Relaxed structures: amorphous Ta41Ti34Hf25 oxide

A learned potential made each cell by melting and quenching, and DFT then relaxed it at 0 K.

A cell of the glass, with its volume free (Hf8O71Ta14Ti10), relaxed in r2SCAN+rVV10:
103
Lattice="10.8093 0 0 0 10.8093 0 0 0 10.8093" pbc="T T T"
Ta 0.936 4.685 0.213
O 1.803 6.349 0.238
O 10.516 7.985 0.244
O 8.183 7.584 0.482
O 2.747 8.592 0.622
O 5.11 2.898 0.845
Hf 8.738 0.903 1.019
O 2.985 1.361 1.092
Ta 3.544 7.035 1.24
O 10.348 5.5 1.336
Hf 5.419 0.81 1.54
O 5.252 7.868 1.541
O 10.431 0.133 1.713
Ta 3.259 3.206 1.675
O 1.141 3.387 1.653
O 7.096 10.202 1.707
Ta 9.491 7.113 1.824
O 3.669 5.132 2.229
O 7.241 1.757 2.309
O 9.627 2.485 2.428
O 7.547 4.565 2.684
O 7.629 7.361 2.817
Ta 6.359 8.813 2.765
O 10.329 8.422 2.852
O 4.663 10.101 2.856
O 4.708 2.141 3.097
O 2.895 7.383 3.113
Hf 0.073 10.205 3.44
Ta 8.104 2.981 3.534
Ti 0.391 3.186 3.464
O 2.535 3.183 3.553
O 9.44 6.201 3.821
O 0.978 5.092 3.852
Ti 3.525 9 3.927
Hf 2.899 5.443 4.119
Ti 7.708 5.907 4.072
O 5.184 7.887 4.121
O 1.872 9.712 4.267
O 9.378 0.086 4.422
O 9.713 3.744 4.486
O 6.992 9.521 4.568
O 0.655 1.862 4.703
Ti 3.91 2.37 4.705
O 7.341 4.21 5.045
O 3.187 0.825 5.143
O 7.679 1.741 5.287
O 3.8 4.174 5.439
Ti 10.538 5.434 5.355
O 7.043 6.929 5.516
O 3.244 6.741 5.61
O 4.127 9.347 5.709
Ti 5.842 8.517 5.821
Ta 8.284 10.474 5.941
O 0.679 6.905 5.954
O 9.349 8.889 6.091
O 5.144 2.288 6.281
O 0.666 4.214 6.35
Ti 0.82 2.429 6.549
O 9.257 6.072 6.528
Ta 6.932 2.989 6.579
Ta 2.64 10.472 6.607
O 5.83 4.605 6.94
O 1.833 8.836 6.964
O 6.524 10.072 6.963
O 0.979 0.462 7.127
O 2.58 2.526 7.081
Ta 2.336 6.918 7.237
Ti 10.175 7.74 7.243
Hf 7.357 6.054 7.395
O 5.562 7.436 7.37
O 8.995 0.261 7.531
Ta 4.065 3.707 7.527
O 8.183 4.083 7.686
O 10.252 2.354 7.837
O 2.945 5.159 7.81
O 3.752 10.62 8.124
O 6.777 1.994 8.304
O 8.612 7.526 8.359
O 0.776 6.852 8.451
O 3.289 7.742 8.743
O 10.519 9.075 8.685
Hf 5.749 0.133 8.886
Hf 10.563 0.47 8.917
O 4.342 1.936 9.088
Ti 9.275 3.362 9.114
O 5.032 4.223 9.153
O 6.681 6.227 9.279
Ta 5.303 7.442 9.296
O 6.219 9.066 9.549
O 1.382 1.884 9.577
O 10.605 4.495 9.553
O 1.568 10.26 9.779
Hf 1.388 8.227 9.92
Ti 8.99 8.523 9.945
Ta 2.867 0.877 9.997
Ta 6.133 3.026 10.038
O 9.575 1.873 10.231
O 7.805 3.775 10.312
O 8.973 10.307 10.274
O 6.702 1.135 10.602
O 4.424 6.308 10.562
O 4.573 10.733 10.66
O 2.744 3.945 10.795

A cell of the glass, with its volume free (Hf7O71Ta14Ti11), relaxed in r2SCAN+rVV10:
103
Lattice="10.8794 0 0 0 10.8794 0 0 0 10.8794" pbc="T T T"
O 10.097 3.427 0.075
O 1.357 7.645 0.192
O 9.576 8.192 0.236
O 3.673 8.716 0.228
Ti 5.521 8.559 0.337
Hf 8.323 4.391 0.416
O 3.331 4.047 0.613
Ti 2.232 5.718 0.622
Hf 9.863 10.232 0.568
O 6.467 9.99 1.182
Ti 5.101 3.762 1.438
O 10.364 0.979 1.528
Hf 0.533 2.546 1.533
Ta 2.26 8.75 1.669
O 7.584 1.227 1.79
O 9.12 5.584 1.826
O 5.536 7.539 1.786
O 0.511 9.465 1.822
O 7.065 3.625 1.86
O 0.996 4.649 1.924
O 3.085 10.485 2.021
O 2.837 6.919 2.142
O 4.6 2.203 2.183
O 9.092 9.794 2.659
O 9.797 3.195 2.833
O 4.81 4.854 2.827
O 1.893 2.041 3.038
Ta 10.524 5.452 3.043
Ta 7.148 10.532 2.968
Ta 8.055 2.65 3.201
O 10.766 7.266 3.185
Ta 3.67 0.929 3.26
Hf 4.575 6.723 3.377
O 5.435 0.2 3.542
O 1.794 8.849 3.681
Ta 10.619 9.219 3.718
O 4.624 8.71 4.198
O 7.226 9.041 4.161
O 7.832 1.07 4.331
O 7.417 3.933 4.391
O 1.763 4.755 4.431
O 3.765 2.392 4.711
Ti 1.892 3.051 4.71
O 9.895 4.966 4.714
O 2.982 10.808 4.819
O 10.766 10.785 4.828
O 6.059 6.664 4.865
O 3.177 6.943 4.998
O 9.83 8.329 5.32
Ta 2.973 8.996 5.32
O 0.274 2.605 5.52
Ta 6.066 8.661 5.611
Hf 6.56 4.958 5.867
O 4.55 4.771 6.101
O 6.245 2.808 6.314
Hf 2.633 5.553 6.322
O 1.413 8.618 6.339
O 6.569 10.412 6.253
Ti 9.718 4.246 6.407
Ta 10.608 1.009 6.484
O 8.922 2.532 6.537
O 0.525 6.009 6.493
Ta 4.29 2.733 6.58
O 2.454 3.446 6.56
Ta 7.414 1.154 6.733
O 8.363 5.435 6.741
O 4.404 9.115 6.692
Ta 10.733 7.671 6.835
O 9.035 0.109 7.036
O 4.312 0.929 7.016
O 6.871 7.724 7.089
O 1.179 0.11 7.262
O 2.97 6.758 7.863
O 10.36 4.386 8.11
O 6.424 5.107 8.141
O 9.303 7.512 8.257
O 6.753 1.293 8.434
O 0.07 1.873 8.439
Ti 4.279 10.505 8.369
O 4.45 3.29 8.467
Ta 7.44 6.683 8.561
O 0.729 7.826 8.692
O 2.883 9.446 8.746
Ti 1.341 0.574 9.085
O 2.12 3.911 9.061
O 3.187 0.999 9.278
Ti 2.595 7.714 9.339
Ti 0.341 3.53 9.408
Ti 6.115 3.604 9.428
O 5.489 10.255 9.697
O 8.719 5.837 9.9
O 6.474 7.597 9.862
Ti 3.235 2.824 9.984
Ta 10.401 7.031 10.001
O 7.656 2.82 10.093
O 0.505 10.33 10.126
O 8.464 10.811 10.203
O 3.406 6.302 10.333
O 0.617 5.475 10.371
Hf 6.816 0.805 10.546
O 5.178 2.39 10.619
O 1.494 2.115 10.654
O 6.175 4.802 10.776
